Relaxed structures from a DFT study of interstitial H near the interface of h-BN on monolayer MoS2

They can include metastable forms and reference structures, such as a clean host or a free molecule. Learned potentials proposed many of the starting structures, and made any amorphous part.

A periodic cell (B126HMo26N126S52, charge -1), relaxed in r2SCAN+rVV10:
331
Lattice="11.4384 0 0 0 19.8119 0 0 0 16.3476" pbc="T T T"
S 10.316 0.782 1.534
S 7.228 1.535 1.538
S 4.155 2.297 1.535
S 1.073 3.063 1.53
S 9.43 3.821 1.531
S 6.351 4.582 1.529
S 3.275 5.345 1.526
S 0.196 6.108 1.523
S 8.555 6.871 1.523
S 5.475 7.632 1.518
S 2.398 8.393 1.515
S 10.762 9.161 1.517
S 7.684 9.922 1.512
S 4.603 10.671 1.5
S 1.523 11.447 1.509
S 9.898 12.222 1.517
S 6.817 12.968 1.497
S 3.722 13.693 1.458
S 0.656 14.519 1.537
S 9.027 15.264 1.51
S 5.97 16.03 1.463
S 2.824 16.807 1.54
S 11.218 17.548 1.547
S 8.123 18.317 1.521
S 5.024 19.065 1.546
S 1.965 0.009 1.553
Mo 4.194 15.485 2.935
Mo 5.045 12.456 3.04
Mo 7.254 14.753 3.045
Mo 8.558 0.273 3.089
Mo 5.471 1.032 3.096
Mo 2.392 1.806 3.089
Mo 10.751 2.559 3.089
Mo 7.671 3.317 3.087
Mo 4.593 4.08 3.085
Mo 1.513 4.844 3.082
Mo 9.873 5.604 3.081
Mo 6.794 6.366 3.079
Mo 3.716 7.128 3.075
Mo 0.64 7.89 3.074
Mo 9 8.654 3.072
Mo 5.92 9.415 3.066
Mo 2.843 10.175 3.062
Mo 11.208 10.939 3.07
Mo 8.129 11.703 3.06
Mo 1.984 13.224 3.058
Mo 10.331 13.998 3.078
Mo 1.098 16.303 3.136
Mo 9.436 17.043 3.075
Mo 6.364 17.785 3.068
Mo 3.257 18.548 3.142
Mo 0.191 19.334 3.099
S 7.234 1.54 4.645
S 4.153 2.308 4.647
S 1.071 3.075 4.645
S 9.43 3.829 4.641
S 6.351 4.591 4.639
S 3.274 5.355 4.635
S 0.197 6.117 4.634
S 8.554 6.88 4.632
S 5.474 7.644 4.628
S 2.401 8.405 4.626
S 10.763 9.166 4.628
S 7.68 9.933 4.621
S 4.601 10.697 4.615
S 1.536 11.454 4.617
S 9.885 12.213 4.622
S 6.8 12.977 4.598
S 3.742 13.777 4.582
S 0.655 14.478 4.639
S 8.993 15.26 4.626
S 5.88 15.999 4.586
S 8.108 18.298 4.634
S 1.942 0.045 4.66
S 10.307 0.788 4.652
S 11.17 17.559 4.652
S 5.059 19.058 4.651
S 2.71 16.909 4.874
H 1.894 17.694 5.718
N 3.743 7.85 7.943
B 4.015 9.266 7.929
B 1.563 9.738 7.939
N 5.377 9.736 7.946
N 2.925 10.209 7.916
N 0.473 10.681 7.949
B 5.649 11.153 7.936
B 3.198 11.626 7.93
N 7.011 11.624 7.946
B 0.747 12.097 7.948
N 4.56 12.097 7.937
B 9.734 12.568 7.946
B 7.282 13.04 7.941
N 8.645 13.511 7.939
B 4.831 0.301 8.02
N 8.644 0.303 7.952
B 2.38 0.773 8.031
N 6.192 0.774 7.981
N 3.742 1.245 8.011
B 11.368 1.246 7.986
N 1.291 1.717 7.995
B 8.917 1.718 7.962
B 6.466 2.189 7.971
N 10.279 2.19 7.972
B 4.015 2.66 7.974
N 7.828 2.662 7.974
B 1.563 3.133 7.976
N 5.377 3.133 7.972
N 2.925 3.605 7.963
B 10.551 3.606 7.995
N 0.474 4.078 7.99
B 8.101 4.077 8.008
B 5.65 4.548 7.983
N 9.462 4.55 8.03
B 3.198 5.02 7.959
N 7.012 5.02 8.021
B 0.746 5.493 7.995
N 4.56 5.492 7.97
N 2.108 5.964 7.967
B 9.734 5.965 8.047
B 7.284 6.435 8.036
N 11.095 6.436 8.034
B 4.833 6.907 7.971
B 2.38 7.379 7.954
N 6.194 7.378 8.01
B 11.367 7.851 8.01
N 1.29 8.322 7.966
B 8.917 8.322 8.04
B 6.466 8.793 7.99
N 10.278 8.794 8.026
N 7.828 9.265 8.015
B 10.55 10.209 7.979
B 8.1 10.68 7.973
N 9.461 11.152 7.968
N 2.109 12.569 7.956
N 11.096 13.04 7.957
B 4.831 13.513 7.972
B 2.382 13.984 8.009
N 6.193 13.984 7.966
N 3.743 14.456 8.031
B 11.369 14.455 7.991
N 1.292 14.927 8.047
B 8.917 14.927 7.955
B 6.465 15.399 7.989
N 10.28 15.398 7.985
N 7.827 15.87 7.971
N 5.376 16.342 8.05
B 10.551 16.813 8.012
B 8.099 17.285 7.975
B 5.648 17.756 8.039
N 9.462 17.756 7.981
N 7.009 18.228 7.994
B 9.734 19.171 7.974
B 7.282 19.642 7.971
N 11.096 19.642 8.004
N 8.645 6.907 8.067
B 4.015 15.869 8.072
B 1.564 16.34 8.097
N 2.925 16.812 8.132
N 0.474 17.284 8.08
B 3.198 18.228 8.112
B 0.746 18.699 8.064
N 4.558 18.699 8.075
N 2.108 19.171 8.094
N 4.836 6.902 11.248
B 8.649 6.903 11.249
N 2.385 7.374 11.247
B 6.198 7.374 11.246
B 3.747 7.846 11.245
N 11.373 7.846 11.246
B 1.296 8.318 11.244
N 8.922 8.318 11.244
N 6.47 8.789 11.241
B 10.283 8.79 11.243
N 4.019 9.261 11.24
B 7.832 9.261 11.241
N 1.568 9.733 11.241
B 5.381 9.733 11.239
B 2.93 10.205 11.24
N 10.556 10.205 11.241
B 0.479 10.677 11.242
N 8.105 10.676 11.239
N 5.654 11.148 11.238
B 9.466 11.148 11.241
N 3.202 11.62 11.241
B 7.015 11.62 11.239
N 0.751 12.091 11.245
B 4.564 12.091 11.241
B 2.113 12.563 11.247
N 9.739 12.563 11.245
N 7.288 13.035 11.243
B 11.1 13.035 11.249
N 4.837 13.506 11.247
B 8.649 13.507 11.247
B 6.198 13.978 11.248
N 4.837 0.299 11.277
B 8.649 0.298 11.274
N 2.385 0.77 11.282
B 6.198 0.77 11.273
B 3.747 1.242 11.277
N 11.373 1.242 11.278
B 1.296 1.714 11.278
N 8.922 1.714 11.272
N 6.471 2.186 11.269
B 10.283 2.185 11.272
N 4.019 2.657 11.271
B 7.832 2.657 11.267
N 1.568 3.129 11.27
B 5.381 3.129 11.267
B 2.93 3.6 11.267
N 10.556 3.6 11.265
B 0.479 4.072 11.264
N 8.104 4.072 11.261
N 5.653 4.544 11.259
B 9.466 4.544 11.26
N 3.202 5.016 11.258
B 7.015 5.016 11.257
N 0.752 5.487 11.256
B 4.564 5.487 11.255
B 2.113 5.959 11.254
N 9.739 5.959 11.253
N 7.287 6.431 11.25
B 11.1 6.431 11.252
N 2.385 13.978 11.255
B 3.747 14.45 11.256
N 11.372 14.45 11.259
B 1.296 14.921 11.264
N 8.921 14.921 11.256
N 6.471 15.393 11.256
B 10.283 15.393 11.263
N 4.019 15.865 11.265
B 7.832 15.865 11.259
N 1.568 16.337 11.274
B 5.381 16.337 11.264
B 2.93 16.808 11.275
N 10.555 16.808 11.273
B 0.479 17.28 11.279
N 8.104 17.28 11.267
N 5.654 17.752 11.27
B 9.466 17.752 11.273
N 3.202 18.224 11.281
B 7.015 18.223 11.27
N 0.751 18.695 11.284
B 4.564 18.695 11.277
B 2.113 19.167 11.284
N 9.738 19.167 11.277
N 7.288 19.639 11.273
B 11.1 19.638 11.281
N 8.653 6.897 14.432
B 8.925 8.312 14.448
N 2.934 16.804 14.442
B 4.839 0.292 14.533
B 2.389 0.763 14.539
N 3.75 1.236 14.544
B 10.559 3.596 14.536
N 0.482 4.068 14.537
B 8.109 4.068 14.515
B 5.658 4.539 14.536
N 9.47 4.54 14.491
N 7.019 5.011 14.494
B 0.754 5.483 14.518
N 4.568 5.482 14.541
N 2.116 5.955 14.54
B 9.742 5.955 14.46
B 7.292 6.426 14.466
N 11.103 6.426 14.47
B 4.841 6.897 14.526
B 2.388 7.37 14.54
N 6.202 7.368 14.482
N 3.751 7.84 14.545
B 11.375 7.841 14.482
N 1.298 8.313 14.521
B 6.474 8.784 14.491
N 10.286 8.784 14.461
B 4.023 9.256 14.549
N 7.835 9.255 14.465
B 1.571 9.728 14.542
N 5.385 9.727 14.528
B 10.558 10.199 14.504
N 0.481 10.671 14.532
B 8.108 10.67 14.504
B 5.657 11.143 14.533
N 9.469 11.142 14.513
B 3.206 11.616 14.546
N 7.019 11.614 14.525
B 0.755 12.087 14.539
N 4.568 12.087 14.534
N 2.117 12.559 14.53
B 9.742 12.558 14.541
B 7.29 13.03 14.537
N 11.104 13.03 14.538
B 4.84 13.503 14.509
N 8.653 13.501 14.547
B 2.39 13.975 14.496
N 6.201 13.974 14.514
N 3.751 14.446 14.469
B 11.378 14.446 14.527
N 1.301 14.917 14.487
B 8.925 14.917 14.549
B 6.473 15.39 14.508
N 10.288 15.388 14.537
B 4.023 15.861 14.456
N 7.835 15.86 14.534
B 1.573 16.332 14.476
N 5.384 16.333 14.464
B 10.561 16.803 14.539
N 0.484 17.274 14.501
B 5.656 17.747 14.496
B 3.206 18.218 14.473
N 7.017 18.218 14.539
B 0.756 18.689 14.523
N 4.567 18.69 14.484
N 2.117 19.161 14.497
N 8.652 0.293 14.593
N 6.201 0.765 14.561
B 11.376 1.236 14.572
N 1.299 1.708 14.562
B 8.925 1.709 14.58
B 6.474 2.18 14.566
N 10.287 2.181 14.572
B 4.023 2.651 14.566
N 7.836 2.653 14.56
B 1.571 3.124 14.563
N 5.385 3.124 14.56
N 2.933 3.596 14.569
B 3.206 5.011 14.558
N 2.933 10.2 14.56
B 8.108 17.275 14.552
N 9.47 17.746 14.565
B 9.743 19.161 14.581
B 7.29 19.633 14.57
N 11.105 19.633 14.565

A periodic cell (B126HMo26N126S52, net moment 1 μB), relaxed in r2SCAN+rVV10:
331
Lattice="11.4384 0 0 0 19.8119 0 0 0 16.3476" pbc="T T T"
S 1.832 0.204 1.54
S 10.185 0.967 1.528
S 7.103 1.728 1.53
S 4.028 2.491 1.529
S 0.947 3.252 1.524
S 9.305 4.013 1.523
S 6.225 4.776 1.522
S 3.15 5.537 1.52
S 0.07 6.301 1.518
S 8.428 7.063 1.517
S 5.349 7.822 1.514
S 2.272 8.586 1.514
S 10.633 9.352 1.516
S 7.553 10.109 1.512
S 4.472 10.86 1.506
S 1.391 11.638 1.518
S 9.758 12.402 1.519
S 6.679 13.153 1.506
S 3.588 13.891 1.484
S 0.514 14.698 1.538
S 8.885 15.447 1.517
S 5.822 16.214 1.488
S 11.073 17.732 1.538
S 7.986 18.5 1.527
S 4.897 19.259 1.544
S 2.704 16.979 1.567
Mo 4.069 15.661 3.002
Mo 8.427 0.462 3.085
Mo 5.346 1.225 3.091
Mo 2.266 1.994 3.085
Mo 10.624 2.747 3.082
Mo 7.545 3.509 3.081
Mo 4.468 4.272 3.08
Mo 1.388 5.034 3.076
Mo 9.748 5.795 3.075
Mo 6.668 6.557 3.074
Mo 3.59 7.318 3.072
Mo 0.513 8.081 3.072
Mo 8.871 8.842 3.071
Mo 5.791 9.6 3.067
Mo 2.714 10.363 3.068
Mo 11.073 11.127 3.073
Mo 7.994 11.887 3.066
Mo 4.913 12.638 3.056
Mo 1.834 13.415 3.077
Mo 10.193 14.177 3.081
Mo 7.121 14.935 3.061
Mo 0.937 16.471 3.118
Mo 9.301 17.225 3.08
Mo 6.226 17.986 3.083
Mo 3.14 18.763 3.121
Mo 0.062 19.517 3.089
S 1.814 0.237 4.647
S 10.181 0.974 4.643
S 7.109 1.735 4.641
S 4.027 2.502 4.642
S 0.945 3.264 4.637
S 9.305 4.019 4.635
S 6.226 4.783 4.634
S 3.148 5.545 4.632
S 0.071 6.306 4.63
S 8.427 7.068 4.629
S 5.348 7.829 4.627
S 2.274 8.59 4.627
S 10.632 9.352 4.628
S 7.55 10.113 4.624
S 4.474 10.871 4.622
S 1.397 11.633 4.627
S 9.748 12.393 4.628
S 6.67 13.155 4.614
S 3.603 13.924 4.608
S 0.508 14.667 4.645
S 8.864 15.441 4.633
S 5.783 16.193 4.611
S 11.037 17.744 4.645
S 7.982 18.494 4.638
S 4.922 19.262 4.652
S 2.622 17.053 4.79
H 1.892 17.757 5.738
N 3.785 7.79 7.932
B 4.058 9.205 7.923
N 5.42 9.677 7.925
N 2.968 10.149 7.923
B 5.692 11.093 7.938
B 3.241 11.565 7.948
N 7.054 11.564 7.945
B 9.777 12.507 7.949
B 4.875 0.242 8.007
N 8.687 0.243 7.952
B 2.424 0.716 7.999
N 6.236 0.714 7.978
N 3.785 1.185 7.987
B 11.411 1.188 7.976
N 1.334 1.658 7.979
B 8.96 1.659 7.97
B 6.509 2.13 7.971
N 10.322 2.131 7.981
B 4.058 2.602 7.965
N 7.871 2.602 7.982
B 1.606 3.075 7.982
N 5.42 3.073 7.963
N 2.968 3.545 7.964
B 10.594 3.547 8.015
N 0.517 4.018 8.012
B 8.144 4.017 8.014
B 5.693 4.489 7.973
N 9.505 4.489 8.045
B 3.24 4.961 7.964
N 7.055 4.96 8.009
B 0.789 5.433 8.018
N 4.603 5.432 7.957
N 2.15 5.904 7.983
B 7.327 6.375 8.015
B 4.876 6.847 7.952
B 2.423 7.319 7.963
N 6.238 7.317 7.975
B 11.41 7.79 8.019
N 1.333 8.262 7.977
B 8.96 8.261 8.022
B 6.51 8.733 7.96
N 10.321 8.733 8.018
N 7.871 9.204 7.983
B 1.606 9.677 7.95
B 10.594 10.148 7.976
N 0.517 10.62 7.956
B 8.143 10.62 7.959
N 9.504 11.091 7.957
B 0.79 12.036 7.958
N 4.603 12.037 7.956
N 2.152 12.508 7.972
B 7.325 12.98 7.961
N 11.139 12.979 7.957
B 4.875 13.451 8.002
N 8.687 13.451 7.952
B 2.425 13.922 8.021
N 6.236 13.924 7.999
N 3.786 14.395 8.048
B 11.412 14.394 7.986
N 1.335 14.865 8.035
B 8.959 14.866 7.968
B 6.508 15.338 8.019
N 10.322 15.338 7.974
N 7.869 15.81 7.991
B 10.593 16.752 7.986
N 0.518 17.224 8.024
B 8.141 17.224 7.983
B 5.692 17.695 8.046
N 9.504 17.696 7.963
N 7.052 18.167 8
B 0.788 18.64 8.02
N 2.151 19.11 8.037
B 9.776 19.111 7.96
B 7.325 19.582 7.975
N 11.139 19.583 7.973
B 9.777 5.904 8.056
N 11.138 6.376 8.051
N 8.688 6.846 8.051
B 4.059 15.807 8.076
B 1.607 16.278 8.065
N 5.419 16.281 8.065
N 2.968 16.752 8.093
B 3.243 18.168 8.079
N 4.602 18.639 8.059
N 7.327 6.373 11.249
N 4.876 6.844 11.248
B 8.689 6.844 11.249
N 2.425 7.316 11.248
B 6.238 7.316 11.247
B 3.787 7.788 11.247
N 11.413 7.788 11.248
B 1.336 8.259 11.247
N 8.961 8.26 11.246
N 6.51 8.731 11.245
B 10.323 8.731 11.246
N 4.059 9.203 11.244
B 7.872 9.203 11.245
N 1.608 9.675 11.246
B 5.421 9.674 11.244
B 2.97 10.146 11.246
N 10.596 10.146 11.246
B 0.519 10.618 11.248
N 8.145 10.618 11.245
N 5.694 11.089 11.245
B 9.506 11.09 11.247
N 3.242 11.561 11.247
B 7.055 11.561 11.246
B 4.604 12.033 11.248
N 7.328 12.976 11.249
N 4.877 0.241 11.271
B 8.689 0.24 11.269
N 2.425 0.712 11.274
B 6.238 0.712 11.268
B 3.787 1.184 11.271
N 11.413 1.184 11.271
B 1.336 1.656 11.27
N 8.962 1.655 11.266
N 6.511 2.127 11.264
B 10.323 2.127 11.266
N 4.059 2.599 11.265
B 7.872 2.599 11.263
N 1.609 3.07 11.264
B 5.421 3.071 11.262
B 2.97 3.542 11.261
N 10.596 3.542 11.26
B 0.519 4.014 11.259
N 8.144 4.014 11.257
N 5.693 4.486 11.256
B 9.506 4.486 11.256
N 3.242 4.957 11.255
B 7.055 4.957 11.254
N 0.791 5.429 11.254
B 4.604 5.429 11.253
B 2.153 5.901 11.252
N 9.779 5.901 11.251
B 11.14 6.373 11.251
N 0.791 12.033 11.251
B 2.153 12.505 11.252
N 9.779 12.505 11.251
B 11.14 12.976 11.255
N 4.877 13.448 11.252
B 8.689 13.448 11.253
N 2.425 13.92 11.258
B 6.238 13.92 11.253
B 3.787 14.391 11.259
N 11.412 14.392 11.261
B 1.336 14.863 11.265
N 8.962 14.863 11.259
N 6.511 15.335 11.259
B 10.323 15.335 11.264
N 4.059 15.807 11.265
B 7.872 15.807 11.262
N 1.608 16.279 11.271
B 5.421 16.278 11.265
B 2.97 16.75 11.272
N 10.595 16.75 11.27
B 0.519 17.222 11.274
N 8.145 17.222 11.266
N 5.694 17.694 11.268
B 9.506 17.694 11.27
N 3.242 18.166 11.274
B 7.055 18.166 11.268
N 0.791 18.637 11.276
B 4.604 18.637 11.273
B 2.153 19.109 11.277
N 9.779 19.109 11.272
N 7.328 19.581 11.269
B 11.14 19.581 11.274
B 9.78 5.898 14.447
N 11.141 6.37 14.449
N 8.69 6.841 14.445
B 4.877 0.236 14.538
N 7.874 2.597 14.541
B 1.609 3.069 14.545
B 10.597 3.541 14.506
N 0.52 4.013 14.505
B 8.147 4.012 14.5
B 5.696 4.483 14.537
N 9.508 4.484 14.467
B 3.243 4.955 14.545
N 7.057 4.955 14.497
B 0.791 5.427 14.488
N 4.606 5.426 14.547
N 2.153 5.899 14.519
B 7.33 6.37 14.483
B 4.878 6.842 14.543
B 2.425 7.314 14.531
N 6.24 7.312 14.517
B 11.413 7.785 14.475
N 1.336 8.257 14.514
B 8.963 8.256 14.47
B 6.512 8.728 14.527
N 10.324 8.728 14.474
N 7.873 9.199 14.504
B 1.609 9.671 14.54
B 10.596 10.142 14.517
N 0.519 10.615 14.537
B 8.145 10.614 14.53
B 5.695 11.088 14.546
N 9.507 11.086 14.536
B 3.244 11.56 14.542
N 7.056 11.559 14.541
B 0.793 12.03 14.542
N 4.606 12.032 14.531
N 2.155 12.503 14.527
B 7.328 12.975 14.531
N 11.142 12.974 14.55
B 4.877 13.447 14.493
N 8.69 13.446 14.548
B 2.428 13.918 14.495
N 6.239 13.918 14.495
N 3.789 14.39 14.461
B 11.415 14.389 14.539
N 1.338 14.861 14.504
B 8.962 14.861 14.546
B 6.511 15.333 14.488
B 4.061 15.804 14.454
N 7.872 15.805 14.524
B 1.61 16.276 14.501
N 5.422 16.276 14.454
N 2.971 16.747 14.467
N 0.521 17.218 14.539
B 8.145 17.219 14.546
B 5.694 17.691 14.49
B 3.243 18.162 14.495
N 7.055 18.163 14.531
N 4.604 18.634 14.496
N 2.154 19.105 14.531
N 8.69 0.238 14.586
B 2.426 0.709 14.553
N 6.239 0.709 14.557
N 3.788 1.18 14.556
B 11.414 1.182 14.57
N 1.337 1.653 14.564
B 8.963 1.654 14.562
B 6.512 2.125 14.556
N 10.325 2.126 14.552
B 4.06 2.596 14.563
N 5.423 3.068 14.558
N 2.971 3.54 14.557
N 3.788 7.785 14.559
B 4.06 9.2 14.564
N 5.423 9.671 14.56
N 2.971 10.144 14.564
B 9.78 12.502 14.551
N 10.325 15.332 14.554
B 10.597 16.747 14.56
N 9.507 17.691 14.578
B 0.793 18.633 14.554
B 9.78 19.106 14.587
B 7.328 19.577 14.56
N 11.142 19.578 14.586

A periodic cell (B126HMo26N126S52, charge +1), relaxed in r2SCAN+rVV10:
331
Lattice="11.4384 0 0 0 19.8119 0 0 0 16.3476" pbc="T T T"
S 8.091 0.02 1.51
S 5.019 0.782 1.514
S 1.946 1.548 1.511
S 10.298 2.313 1.511
S 7.218 3.07 1.516
S 4.142 3.832 1.518
S 1.063 4.596 1.519
S 9.421 5.357 1.52
S 6.342 6.114 1.521
S 3.261 6.878 1.522
S 0.182 7.641 1.523
S 8.543 8.401 1.523
S 5.463 9.162 1.524
S 2.381 9.925 1.524
S 10.742 10.686 1.523
S 7.665 11.447 1.523
S 4.583 12.209 1.524
S 1.502 12.968 1.522
S 9.861 13.729 1.52
S 6.781 14.492 1.521
S 3.703 15.252 1.52
S 0.623 16.009 1.514
S 8.975 16.774 1.512
S 5.898 17.54 1.517
S 2.826 18.301 1.512
S 11.179 19.066 1.513
Mo 3.26 0.271 3.068
Mo 0.183 1.045 3.062
Mo 8.538 1.797 3.068
Mo 5.459 2.558 3.072
Mo 2.384 3.323 3.072
Mo 10.741 4.086 3.073
Mo 7.661 4.844 3.075
Mo 4.582 5.606 3.077
Mo 1.502 6.37 3.078
Mo 9.862 7.131 3.078
Mo 6.783 7.891 3.079
Mo 3.702 8.654 3.08
Mo 0.622 9.418 3.08
Mo 8.984 10.179 3.08
Mo 5.904 10.94 3.08
Mo 2.822 11.702 3.08
Mo 11.182 12.463 3.079
Mo 8.103 13.226 3.078
Mo 5.022 13.986 3.078
Mo 1.942 14.746 3.076
Mo 10.3 15.509 3.072
Mo 7.218 16.271 3.074
Mo 4.141 17.033 3.074
Mo 1.068 17.788 3.065
Mo 9.408 18.556 3.063
Mo 6.336 19.322 3.07
S 8.094 0.019 4.622
S 5.017 0.78 4.626
S 1.943 1.545 4.623
S 10.299 2.308 4.623
S 7.22 3.065 4.627
S 4.142 3.827 4.63
S 1.063 4.592 4.63
S 9.421 5.352 4.631
S 6.342 6.111 4.633
S 3.261 6.875 4.634
S 0.182 7.639 4.635
S 8.544 8.399 4.635
S 5.464 9.161 4.636
S 2.381 9.925 4.636
S 10.742 10.687 4.636
S 7.665 11.449 4.636
S 4.583 12.211 4.636
S 1.502 12.971 4.635
S 9.862 13.735 4.632
S 6.782 14.496 4.633
S 3.702 15.256 4.632
S 0.622 16.015 4.627
S 8.977 16.78 4.625
S 5.898 17.543 4.628
S 2.823 18.303 4.625
S 11.178 19.068 4.594
H 11.108 19.156 6.708
N 11.104 19.163 7.771
N 5.387 2.652 7.941
B 9.746 12.086 7.949
N 11.108 12.56 7.937
B 2.396 0.298 8.01
N 6.2 0.293 7.986
N 3.748 0.765 7.975
B 11.388 0.828 8.01
N 1.301 1.243 8.03
B 8.92 1.243 8.026
B 6.473 1.71 7.969
N 10.289 1.714 8.045
B 4.025 2.185 7.959
N 7.84 2.178 7.986
B 1.579 2.671 8.006
N 2.937 3.128 7.968
B 10.562 3.143 8.016
N 0.485 3.6 7.999
B 8.11 3.601 7.974
B 5.66 4.072 7.951
N 9.472 4.071 7.985
B 3.212 4.548 7.965
N 7.023 4.54 7.957
B 0.76 5.021 7.971
N 4.573 5.014 7.963
N 2.122 5.486 7.97
B 9.746 5.491 7.966
B 7.295 5.959 7.98
N 11.108 5.958 7.957
B 4.846 6.431 8.004
N 8.656 6.43 7.971
B 2.396 6.904 7.993
N 6.207 6.9 8.015
N 3.757 7.372 8.027
B 11.382 7.375 7.962
N 1.305 7.844 7.983
B 8.929 7.846 7.98
B 6.479 8.316 8.039
N 10.291 8.316 7.96
N 7.84 8.787 8.017
B 1.578 9.258 7.996
N 2.939 9.728 8.038
B 10.564 9.73 7.96
N 0.488 10.201 7.965
B 8.112 10.201 8.004
N 9.473 10.674 7.963
B 3.212 11.14 8.025
N 7.022 11.144 8.026
B 0.761 11.613 7.96
N 4.572 11.613 8.041
N 2.122 12.084 7.984
B 7.294 12.556 7.991
B 4.844 13.024 8.004
N 8.656 13.031 7.958
B 2.396 13.495 7.977
N 6.204 13.499 7.989
N 3.755 13.97 7.982
B 11.382 13.969 7.956
N 1.305 14.442 7.971
B 8.926 14.441 7.967
B 6.474 14.91 7.976
N 10.291 14.92 7.968
B 4.029 15.38 7.976
N 7.837 15.386 7.983
B 1.585 15.846 8.002
N 5.387 15.857 7.97
N 2.938 16.329 7.993
B 10.56 16.322 8.009
N 0.488 16.801 8.026
B 8.097 16.794 8.015
B 5.657 17.269 7.983
N 9.468 17.274 8.036
B 3.219 17.737 8.008
N 7.019 17.745 8.008
B 0.803 18.178 8.005
N 4.57 18.217 7.987
N 2.121 18.688 8.029
B 9.685 18.67 8.014
B 7.277 19.158 8.021
B 4.839 19.632 7.98
N 8.65 19.632 8.046
B 4.029 8.786 8.052
N 5.39 9.257 8.07
B 5.662 10.67 8.052
N 2.392 0.296 11.242
N 11.379 0.768 11.22
B 1.304 1.242 11.243
N 8.928 1.24 11.24
B 10.289 1.714 11.242
N 1.575 2.655 11.248
N 10.562 3.127 11.247
N 10.562 16.334 11.243
B 0.486 16.803 11.245
B 9.472 17.276 11.245
N 0.758 18.221 11.221
B 2.122 18.693 11.245
N 9.746 18.693 11.221
B 11.107 19.165 11.236
B 8.654 19.638 11.244
B 6.205 0.298 11.26
B 3.755 0.769 11.258
N 6.477 1.712 11.257
N 4.026 2.183 11.257
B 7.838 2.185 11.256
B 5.388 2.657 11.262
B 2.937 3.128 11.259
B 0.485 3.6 11.254
N 8.111 3.598 11.256
N 5.66 4.07 11.26
B 9.472 4.072 11.257
N 3.208 4.542 11.259
B 7.021 4.543 11.261
N 0.757 5.013 11.257
B 4.57 5.015 11.262
B 2.119 5.486 11.26
N 9.745 5.485 11.258
N 7.294 5.957 11.259
B 11.106 5.958 11.26
N 4.842 6.428 11.259
B 8.655 6.429 11.261
N 2.391 6.9 11.259
B 6.204 6.901 11.261
B 3.753 7.372 11.261
N 11.378 7.371 11.259
B 1.302 7.844 11.26
N 8.928 7.843 11.259
N 6.476 8.315 11.259
B 10.289 8.315 11.26
N 4.025 8.787 11.259
B 7.838 8.787 11.26
N 1.574 9.258 11.259
B 5.387 9.258 11.261
B 2.936 9.73 11.261
N 10.561 9.73 11.259
B 0.484 10.201 11.261
N 8.11 10.202 11.26
N 5.659 10.674 11.26
B 9.472 10.673 11.261
N 3.208 11.146 11.261
B 7.021 11.145 11.262
N 0.757 11.617 11.261
B 4.57 11.616 11.263
B 2.119 12.088 11.263
N 9.745 12.089 11.261
N 7.294 12.561 11.262
B 11.106 12.559 11.262
N 4.842 13.033 11.263
B 8.655 13.031 11.263
N 2.391 13.504 11.262
B 6.204 13.503 11.265
B 3.753 13.975 11.265
N 11.379 13.976 11.259
B 1.302 14.445 11.261
N 8.928 14.447 11.259
N 6.477 14.919 11.263
B 10.289 14.916 11.258
N 4.026 15.391 11.262
B 7.838 15.389 11.262
N 1.575 15.863 11.251
B 5.388 15.862 11.265
B 2.937 16.333 11.259
N 8.111 16.806 11.252
N 5.66 17.278 11.261
N 3.209 17.75 11.252
B 7.021 17.749 11.259
B 4.572 18.221 11.262
N 7.294 19.165 11.251
N 4.843 19.637 11.258
B 11.378 0.768 14.449
N 5.387 9.259 14.445
B 9.744 18.693 14.45
N 11.106 19.165 14.424
B 2.39 0.297 14.5
N 6.204 0.296 14.543
N 3.751 0.768 14.544
N 1.3 1.24 14.476
B 8.927 1.24 14.481
N 10.288 1.711 14.461
N 7.838 2.182 14.527
B 1.573 2.655 14.519
B 10.561 3.126 14.508
N 0.484 3.598 14.524
B 8.11 3.599 14.543
N 9.472 4.069 14.537
B 0.757 5.014 14.548
N 2.119 5.486 14.547
B 7.293 5.959 14.535
B 4.843 6.431 14.512
N 8.654 6.43 14.544
B 2.392 6.902 14.523
N 6.204 6.902 14.499
N 3.754 7.373 14.487
N 1.303 7.844 14.531
B 8.926 7.845 14.534
B 6.476 8.317 14.476
B 4.026 8.788 14.464
N 7.837 8.788 14.498
B 1.575 9.259 14.52
N 2.936 9.73 14.478
B 8.109 10.203 14.513
B 5.659 10.674 14.465
B 3.209 11.145 14.494
N 7.02 11.146 14.492
N 4.569 11.617 14.477
N 2.119 12.089 14.536
B 7.292 12.56 14.53
B 4.842 13.031 14.518
B 2.391 13.504 14.549
N 6.203 13.504 14.533
N 3.752 13.976 14.543
N 7.838 15.392 14.547
B 1.573 15.864 14.531
N 2.935 16.336 14.54
B 10.561 16.335 14.504
N 0.484 16.808 14.488
B 8.111 16.806 14.517
B 5.659 17.278 14.549
N 9.473 17.279 14.476
B 3.207 17.75 14.526
N 7.022 17.75 14.524
B 0.756 18.222 14.462
N 4.569 18.222 14.546
N 2.118 18.694 14.484
B 7.294 19.165 14.51
B 4.842 19.637 14.548
N 8.655 19.636 14.463
B 6.476 1.711 14.552
B 4.024 2.184 14.563
N 5.387 2.655 14.579
N 2.935 3.127 14.556
B 5.659 4.071 14.567
B 3.208 4.543 14.555
N 7.021 4.542 14.559
N 4.57 5.015 14.554
B 9.744 5.486 14.552
N 11.106 5.957 14.559
B 11.379 7.373 14.553
N 10.289 8.316 14.554
B 10.561 9.731 14.556
N 0.485 10.202 14.552
N 9.471 10.674 14.554
B 0.758 11.617 14.56
B 9.744 12.089 14.57
N 11.106 12.561 14.585
N 8.654 13.033 14.563
B 11.378 13.976 14.569
N 1.302 14.449 14.559
B 8.927 14.448 14.557
B 6.476 14.919 14.551
N 10.289 14.921 14.552
B 4.024 15.391 14.553
N 5.387 15.863 14.559
